Relaxed structures: Ni2In3 with Cu on 1 of 8 Ni sites

The cell and atoms relaxed within their starting symmetry. The learned potential PET-MAD chose the sites of any additives.

The crystal (CuIn12Ni7), relaxed in r2SCAN:
20
Lattice="6.8815 -0.0101 0.008 2.6707 6.3438 0.0078 2.8078 1.8615 8.1318" pbc="T T T"
In 0.028 0.031 0.021
Ni 4.885 1.713 0.3
In 2.656 3.247 0.763
In 2.845 0.343 1.333
Ni 7.449 1.93 1.742
In 5.477 3.636 2.04
Ni 3.494 5.361 2.334
In 8.115 6.911 2.76
In 8.306 4.012 3.355
Ni 6.043 5.54 3.814
In 1.408 0.96 4.021
Ni 6.313 2.663 4.36
In 4.022 4.171 4.761
In 4.269 1.292 5.363
Ni 8.881 2.782 5.833
In 6.926 4.549 6.095
Cu 4.897 6.3 6.391
In 9.484 7.864 6.837
In 9.709 4.916 7.434
Ni 7.438 6.463 7.839
